Relaxed structures from a DFT study of one K atom on free-standing monolayer 1H-MoS2 with O in place of one S of the upper face

They can include metastable forms and reference structures, such as a clean host or a free molecule. Learned potentials proposed many of the starting structures, and made any amorphous part.

A slab (KMo27OS53, net moment 1 μB), relaxed in r2SCAN+rVV10:
82
Lattice="14.2758 8.2421 0 -14.2758 8.2421 0 0 0 17" pbc="T T F"
S 0.003 0.006 5.911
S -4.766 2.757 6.113
S -1.601 2.756 6.068
S 1.603 2.754 6.064
S 4.769 2.756 6.112
S -9.507 5.494 6.102
S -6.345 5.501 6.123
S -3.176 5.496 6.117
S 0.001 5.509 6.1
S 3.177 5.498 6.118
S 6.345 5.5 6.123
S 9.511 5.495 6.101
S -7.929 8.249 6.119
S -4.757 8.246 6.129
S -1.589 8.245 6.123
S 1.59 8.244 6.123
S 4.76 8.246 6.129
S -11.092 8.258 6.066
S 7.931 8.252 6.12
S 11.094 8.256 6.07
S -6.343 10.992 6.123
S -3.167 10.989 6.119
S 0.003 10.983 6.112
S 3.169 10.99 6.119
S 6.344 10.991 6.124
S -1.583 13.727 6.071
S 1.584 13.725 6.071
Mo -1.528 0.888 7.557
Mo 1.534 0.89 7.556
Mo 0.004 3.65 7.624
Mo -11.114 6.426 7.626
Mo 11.116 6.423 7.626
Mo 0.001 14.725 7.557
Mo -6.346 3.668 7.676
Mo -3.168 3.654 7.659
Mo 3.167 3.653 7.658
Mo 6.347 3.668 7.676
Mo -7.937 6.417 7.67
Mo -4.757 6.411 7.68
Mo -1.586 6.406 7.668
Mo 1.586 6.406 7.668
Mo 4.759 6.411 7.679
Mo 7.939 6.417 7.67
Mo -9.532 9.164 7.66
Mo -6.347 9.163 7.68
Mo -3.169 9.163 7.679
Mo 0.001 9.159 7.676
Mo 3.171 9.164 7.68
Mo 6.348 9.163 7.68
Mo 9.533 9.168 7.662
Mo -4.752 11.914 7.67
Mo -1.572 11.916 7.66
Mo 1.577 11.916 7.661
Mo 4.752 11.912 7.67
O 0.006 0.01 8.631
S -4.747 2.749 9.22
S -1.55 2.682 9.17
S 1.552 2.68 9.171
S 4.749 2.746 9.218
S -9.543 5.516 9.207
S -6.353 5.501 9.229
S -3.164 5.479 9.223
S 0.002 5.466 9.205
S 3.164 5.479 9.222
S 6.353 5.499 9.229
S 9.546 5.515 9.208
S -7.95 8.248 9.223
S -4.757 8.246 9.233
S -1.585 8.237 9.228
S 1.585 8.235 9.229
S 4.76 8.246 9.233
S 7.95 8.25 9.224
S -11.183 8.252 9.173
S 11.182 8.25 9.174
S -6.34 10.999 9.229
S -3.159 11.006 9.223
S 0.003 11.002 9.221
S 3.16 11.008 9.225
S 6.339 10.998 9.229
S -1.546 13.803 9.172
S 1.546 13.805 9.171
K -0.155 16.184 11.089

A slab (KMo27OS53, net moment 1 μB), relaxed in r2SCAN+rVV10:
82
Lattice="14.2758 8.2421 0 -14.2758 8.2421 0 0 0 17" pbc="T T F"
S -0.001 0.002 5.911
S -4.77 2.753 6.113
S -1.605 2.751 6.069
S 1.599 2.75 6.064
S 4.764 2.752 6.111
S -9.512 5.49 6.102
S -6.349 5.497 6.123
S -3.18 5.492 6.118
S -0.003 5.505 6.101
S 3.173 5.494 6.117
S 6.342 5.496 6.123
S 9.507 5.491 6.102
S -7.933 8.245 6.118
S -4.761 8.242 6.129
S -1.593 8.241 6.124
S 1.585 8.24 6.123
S 4.756 8.243 6.129
S 7.926 8.248 6.12
S -11.096 8.254 6.065
S 11.09 8.251 6.071
S -6.347 10.988 6.123
S -3.171 10.984 6.12
S -0.002 10.978 6.113
S 3.164 10.986 6.119
S 6.339 10.987 6.124
S -1.587 13.722 6.072
S 1.58 13.721 6.071
Mo -1.531 0.883 7.558
Mo 1.531 0.886 7.556
Mo 0 3.646 7.624
Mo -11.119 6.423 7.626
Mo 11.112 6.418 7.627
Mo -0.002 14.721 7.558
Mo -3.172 3.65 7.66
Mo 3.163 3.649 7.657
Mo 6.342 3.663 7.675
Mo -7.942 6.413 7.669
Mo -4.761 6.407 7.68
Mo -1.59 6.401 7.669
Mo 1.582 6.402 7.669
Mo 4.755 6.407 7.679
Mo 7.935 6.412 7.67
Mo -9.536 9.16 7.658
Mo -6.351 9.158 7.679
Mo -3.174 9.158 7.68
Mo -0.003 9.155 7.676
Mo 3.167 9.16 7.68
Mo 6.344 9.159 7.68
Mo 9.528 9.165 7.662
Mo -4.756 11.91 7.67
Mo -1.576 11.911 7.661
Mo 1.573 11.913 7.661
Mo 4.747 11.909 7.67
Mo 7.926 11.906 7.677
O 0.004 0.005 8.632
S -4.751 2.745 9.221
S -1.553 2.678 9.171
S 1.549 2.676 9.171
S 4.745 2.742 9.217
S -9.547 5.512 9.207
S -6.357 5.497 9.229
S -3.168 5.475 9.224
S -0.002 5.462 9.206
S 3.161 5.475 9.222
S 6.348 5.495 9.228
S 9.541 5.51 9.208
S -11.186 8.248 9.172
S -7.955 8.244 9.222
S -4.762 8.242 9.233
S -1.589 8.233 9.229
S 1.581 8.232 9.229
S 4.756 8.242 9.233
S 7.945 8.245 9.224
S 11.176 8.246 9.174
S -6.344 10.995 9.228
S -3.163 11.002 9.223
S 0 10.998 9.221
S 3.155 11.004 9.225
S 6.335 10.994 9.229
S -1.549 13.798 9.173
S 1.542 13.802 9.172
K -0.292 16.243 11.089

A slab (KMo27OS53, net moment 1 μB), relaxed in r2SCAN+rVV10:
82
Lattice="14.2758 8.2421 0 -14.2758 8.2421 0 0 0 17" pbc="T T F"
S -0.002 0.003 5.912
S -4.768 2.752 6.113
S -1.604 2.75 6.065
S 1.602 2.751 6.065
S 4.766 2.753 6.112
S -9.511 5.491 6.102
S -6.347 5.495 6.123
S -3.178 5.492 6.117
S -0.001 5.505 6.099
S 3.176 5.493 6.117
S 6.344 5.496 6.123
S 9.508 5.491 6.102
S -7.932 8.246 6.12
S -4.761 8.242 6.128
S -1.592 8.239 6.122
S 1.589 8.24 6.122
S 4.758 8.242 6.128
S 7.929 8.246 6.121
S -11.095 8.253 6.068
S 11.092 8.253 6.069
S -6.345 10.987 6.124
S -3.169 10.985 6.118
S -0.001 10.978 6.111
S 3.166 10.985 6.119
S 6.343 10.987 6.124
S -1.586 13.721 6.072
S 1.583 13.722 6.072
Mo -1.532 0.885 7.558
Mo 1.53 0.885 7.557
Mo -0.001 3.646 7.623
Mo -11.116 6.422 7.627
Mo 11.113 6.422 7.627
Mo -0.001 14.722 7.558
Mo -3.168 3.65 7.658
Mo 3.166 3.65 7.658
Mo -6.347 3.663 7.676
Mo 6.345 3.663 7.676
Mo -7.94 6.412 7.67
Mo -4.759 6.406 7.679
Mo -1.588 6.401 7.668
Mo 1.585 6.401 7.667
Mo 4.756 6.406 7.679
Mo 7.937 6.412 7.671
Mo -9.535 9.162 7.661
Mo -6.349 9.158 7.68
Mo -3.172 9.158 7.679
Mo -0.001 9.154 7.674
Mo 3.169 9.159 7.679
Mo 6.346 9.158 7.68
Mo 9.532 9.161 7.662
Mo -4.753 11.909 7.67
Mo -1.575 11.909 7.66
Mo 1.572 11.91 7.66
Mo 4.75 11.909 7.67
O -0.001 0.008 8.633
S -4.749 2.744 9.22
S -1.552 2.678 9.171
S 1.55 2.678 9.17
S 4.745 2.744 9.219
S -9.546 5.511 9.208
S -6.354 5.496 9.229
S -3.165 5.475 9.223
S -0.001 5.463 9.204
S 3.162 5.474 9.223
S 6.351 5.495 9.229
S 9.542 5.511 9.208
S -11.185 8.247 9.175
S -7.952 8.244 9.223
S -4.76 8.242 9.233
S -1.587 8.231 9.227
S 1.584 8.232 9.227
S 4.757 8.242 9.233
S 7.948 8.244 9.224
S 11.183 8.246 9.176
S -6.341 10.993 9.229
S -3.16 11.001 9.223
S -0.001 10.996 9.22
S 3.158 11.002 9.223
S 6.338 10.994 9.229
S -1.548 13.796 9.171
S 1.545 13.799 9.171
K -0.077 16.111 11.088

A slab (KMo27OS53, net moment 1 μB), relaxed in r2SCAN+rVV10:
82
Lattice="14.2758 8.2421 0 -14.2758 8.2421 0 0 0 17" pbc="T T F"
S 0.006 0.02 5.911
S -4.764 2.774 6.112
S -1.598 2.773 6.071
S 1.605 2.77 6.067
S 4.77 2.773 6.113
S -9.505 5.51 6.099
S -6.342 5.518 6.123
S -3.175 5.513 6.118
S 0.004 5.525 6.102
S 3.179 5.514 6.12
S 6.347 5.516 6.124
S 9.513 5.51 6.102
S -11.09 8.275 6.064
S -7.927 8.266 6.118
S -4.755 8.263 6.129
S -1.587 8.262 6.124
S 1.591 8.26 6.123
S 4.762 8.262 6.129
S 7.933 8.268 6.12
S 11.095 8.271 6.071
S -6.341 11.009 6.124
S -3.165 11.006 6.12
S 0.004 10.999 6.112
S 3.171 11.006 6.117
S 6.345 11.006 6.122
S -1.58 13.743 6.069
S 1.585 13.74 6.066
Mo -1.523 0.901 7.557
Mo 1.536 0.904 7.556
Mo 0.008 3.668 7.626
Mo -11.114 6.441 7.623
Mo 11.121 6.436 7.627
Mo 0.004 14.737 7.557
Mo -6.345 3.685 7.675
Mo -3.17 3.671 7.66
Mo 3.17 3.668 7.661
Mo 6.349 3.684 7.677
Mo -7.936 6.434 7.668
Mo -4.755 6.428 7.68
Mo -1.584 6.423 7.67
Mo 1.588 6.423 7.67
Mo 4.761 6.428 7.68
Mo 7.942 6.433 7.67
Mo -9.53 9.179 7.658
Mo -6.345 9.179 7.68
Mo -3.167 9.18 7.68
Mo 0.003 9.176 7.676
Mo 3.173 9.18 7.68
Mo 6.35 9.179 7.68
Mo 9.532 9.186 7.661
Mo -4.75 11.931 7.671
Mo -1.57 11.936 7.661
Mo 1.58 11.935 7.658
Mo 4.754 11.929 7.668
O 0.011 0.019 8.631
S -1.55 2.702 9.17
S 1.553 2.695 9.174
S -4.747 2.765 9.22
S 4.752 2.76 9.219
S -9.542 5.531 9.205
S -6.352 5.519 9.228
S -3.164 5.497 9.224
S 0.004 5.484 9.207
S 3.167 5.497 9.224
S 6.355 5.516 9.23
S 9.549 5.531 9.208
S -11.18 8.266 9.171
S -7.949 8.264 9.223
S -4.755 8.263 9.233
S -1.582 8.255 9.229
S 1.587 8.254 9.229
S 4.762 8.263 9.233
S 7.952 8.267 9.223
S 11.181 8.265 9.172
S -6.338 11.015 9.23
S -3.157 11.024 9.224
S 0.007 11.021 9.22
S 3.162 11.026 9.223
S 6.34 11.015 9.228
S -1.539 13.823 9.175
S 1.547 13.821 9.169
K 13.949 8.401 11.089

A slab (KMo27OS53, net moment 1 μB), relaxed in r2SCAN+rVV10:
82
Lattice="14.2758 8.2421 0 -14.2758 8.2421 0 0 0 17" pbc="T T F"
K -0.009 14.468 5.657
S -0.004 0.021 8.026
S -1.607 2.748 8.182
S 1.598 2.748 8.182
S -4.772 2.754 8.22
S 4.763 2.754 8.22
S -9.509 5.492 8.214
S -6.348 5.495 8.232
S -3.179 5.492 8.226
S -0.004 5.5 8.211
S 3.171 5.492 8.225
S 6.338 5.495 8.233
S 9.5 5.491 8.216
S -7.931 8.244 8.228
S -4.764 8.239 8.237
S -1.596 8.236 8.23
S 1.587 8.235 8.229
S 4.755 8.24 8.236
S 7.923 8.242 8.227
S -11.099 8.257 8.181
S 11.092 8.255 8.182
S -6.349 10.986 8.234
S -3.178 10.981 8.228
S -0.005 10.975 8.216
S 3.169 10.981 8.227
S 6.342 10.986 8.233
S -1.599 13.72 8.198
S 1.591 13.72 8.197
Mo -1.536 0.886 9.681
Mo 1.529 0.885 9.682
Mo -0.005 3.643 9.738
Mo -11.112 6.429 9.741
Mo 11.104 6.427 9.742
Mo -0.004 14.733 9.682
Mo -3.171 3.65 9.766
Mo 3.163 3.65 9.766
Mo 6.341 3.662 9.785
Mo -7.939 6.412 9.78
Mo -4.761 6.405 9.788
Mo -1.59 6.4 9.777
Mo 1.582 6.399 9.776
Mo 4.751 6.406 9.788
Mo 7.93 6.411 9.78
Mo -9.535 9.161 9.766
Mo -6.351 9.157 9.788
Mo -3.177 9.156 9.787
Mo -0.004 9.152 9.778
Mo 3.168 9.156 9.786
Mo 6.343 9.156 9.788
Mo 9.527 9.16 9.766
Mo -4.758 11.908 9.78
Mo -1.581 11.902 9.768
Mo 1.573 11.901 9.767
Mo 4.75 11.909 9.779
Mo 7.927 11.905 9.784
O -0.004 0.006 10.735
S -1.56 2.678 11.285
S 1.552 2.678 11.285
S 4.741 2.741 11.328
S -9.546 5.512 11.32
S -6.354 5.494 11.34
S -3.167 5.473 11.333
S -0.004 5.461 11.317
S 3.158 5.473 11.333
S 6.344 5.494 11.34
S 9.537 5.511 11.321
S -7.955 8.244 11.333
S -4.763 8.24 11.343
S -1.588 8.232 11.335
S 1.58 8.232 11.335
S 4.754 8.241 11.343
S 7.946 8.244 11.333
S -11.181 8.252 11.287
S 11.173 8.252 11.287
S -6.346 10.992 11.339
S -3.164 11.001 11.334
S -0.004 10.996 11.327
S 3.156 11 11.333
S 6.338 10.992 11.338
S 9.525 10.983 11.328
S -1.548 13.796 11.279
S 1.542 13.796 11.277

A slab (KMo27OS53, net moment 1 μB), relaxed in r2SCAN+rVV10:
82
Lattice="14.2758 8.2421 0 -14.2758 8.2421 0 0 0 17" pbc="T T F"
K 0.009 2.044 5.659
S -0.004 16.465 8.025
S -1.616 2.744 8.194
S 1.614 2.747 8.198
S -6.35 5.495 8.232
S -3.183 5.497 8.226
S -0.002 5.501 8.209
S 3.183 5.496 8.224
S 6.349 5.498 8.231
S -11.099 8.247 8.185
S -7.933 8.244 8.227
S -4.764 8.241 8.236
S -1.591 8.238 8.229
S 1.59 8.241 8.23
S 4.76 8.243 8.236
S 7.93 8.242 8.226
S 11.096 8.249 8.179
S -9.503 10.994 8.219
S -6.341 10.984 8.231
S -3.172 10.983 8.224
S -0.003 10.975 8.217
S 3.17 10.983 8.226
S 6.341 10.988 8.232
S 9.5 10.992 8.221
S -4.766 13.729 8.211
S -1.58 13.715 8.18
S 1.579 13.718 8.18
S 4.76 13.73 8.212
Mo -0.005 3.646 9.739
Mo -12.754 9.11 9.684
Mo 12.746 9.112 9.681
Mo -3.157 14.657 9.736
Mo -0.001 14.708 9.679
Mo 3.151 14.655 9.738
Mo -3.178 3.652 9.768
Mo 3.182 3.655 9.767
Mo -7.943 6.411 9.778
Mo -4.763 6.407 9.786
Mo -1.587 6.401 9.775
Mo 1.588 6.4 9.774
Mo 4.76 6.408 9.786
Mo 7.94 6.412 9.777
Mo -9.532 9.163 9.767
Mo -6.35 9.156 9.787
Mo -3.173 9.157 9.786
Mo -0.002 9.153 9.78
Mo 3.17 9.158 9.785
Mo 6.349 9.158 9.787
Mo 9.533 9.156 9.765
Mo -7.927 11.905 9.782
Mo -4.752 11.906 9.777
Mo -1.579 11.91 9.763
Mo 1.573 11.911 9.765
Mo 4.75 11.908 9.778
Mo 7.926 11.904 9.783
O -0.006 16.473 10.737
S -1.558 2.674 11.281
S 1.559 2.679 11.278
S 4.75 2.741 11.329
S -6.356 5.494 11.337
S -3.168 5.477 11.331
S -0.002 5.461 11.314
S 3.169 5.476 11.332
S 6.355 5.497 11.336
S -11.18 8.244 11.284
S -7.954 8.245 11.332
S -4.762 8.24 11.341
S -1.585 8.231 11.334
S 1.584 8.233 11.334
S 4.758 8.242 11.341
S 7.954 8.242 11.332
S 11.18 8.243 11.284
S -6.338 10.992 11.337
S -3.16 11.002 11.331
S -0.004 10.998 11.325
S 3.157 11.002 11.331
S 6.338 10.994 11.338
S 9.523 10.98 11.328
S -4.73 13.749 11.316
S -1.543 13.789 11.282
S 1.54 13.792 11.285
S 4.725 13.75 11.319

A slab (KMo27OS53, net moment 1 μB), relaxed in r2SCAN+rVV10:
82
Lattice="14.2758 8.2421 0 -14.2758 8.2421 0 0 0 17" pbc="T T F"
S -0.004 0.003 5.911
S -4.769 2.753 6.111
S -1.604 2.752 6.064
S 1.6 2.753 6.069
S 4.764 2.755 6.113
S -9.512 5.492 6.1
S -6.347 5.497 6.122
S -3.178 5.495 6.117
S -0.003 5.506 6.1
S 3.175 5.493 6.118
S 6.343 5.498 6.123
S 9.506 5.492 6.101
S -7.932 8.25 6.12
S -4.761 8.244 6.127
S -1.591 8.241 6.122
S 1.588 8.242 6.122
S 4.756 8.243 6.128
S 7.928 8.246 6.118
S -11.095 8.253 6.07
S 11.091 8.255 6.065
S -6.345 10.988 6.123
S -3.17 10.988 6.117
S -0.004 10.98 6.111
S 3.166 10.986 6.118
S 6.342 10.989 6.122
S -1.585 13.723 6.07
S 1.581 13.724 6.071
Mo -1.536 0.887 7.556
Mo 1.526 0.884 7.557
Mo -0.006 3.648 7.624
Mo -11.117 6.42 7.626
Mo 11.113 6.424 7.625
Mo -0.003 14.722 7.557
Mo -6.348 3.665 7.674
Mo -3.168 3.65 7.658
Mo 3.167 3.652 7.66
Mo 6.345 3.665 7.676
Mo -7.94 6.414 7.669
Mo -4.76 6.408 7.678
Mo -1.588 6.404 7.668
Mo 1.585 6.403 7.668
Mo 4.756 6.408 7.68
Mo 7.936 6.414 7.669
Mo -9.533 9.166 7.661
Mo -6.349 9.16 7.679
Mo -3.172 9.161 7.679
Mo -0.002 9.156 7.674
Mo 3.168 9.16 7.678
Mo 6.346 9.16 7.678
Mo 9.531 9.161 7.658
Mo -4.753 11.91 7.669
Mo -1.578 11.914 7.659
Mo 1.571 11.913 7.66
Mo 4.751 11.911 7.668
O -0.009 0.006 8.632
S -4.751 2.743 9.217
S -1.554 2.678 9.171
S 1.548 2.68 9.171
S 4.746 2.746 9.221
S -9.546 5.511 9.207
S -6.354 5.496 9.228
S -3.166 5.477 9.222
S -0.004 5.465 9.205
S 3.163 5.477 9.224
S 6.352 5.499 9.229
S 9.542 5.513 9.206
S -11.181 8.246 9.174
S -7.951 8.247 9.223
S -4.761 8.243 9.232
S -1.587 8.234 9.227
S 1.583 8.235 9.227
S 4.756 8.244 9.232
S 7.949 8.246 9.222
S 11.181 8.249 9.172
S -6.34 10.995 9.229
S -3.16 11.006 9.223
S -0.005 10.999 9.219
S 3.158 11.003 9.222
S 6.339 10.996 9.227
S -1.547 13.803 9.171
S 1.544 13.8 9.171
K 0.286 16.283 11.089
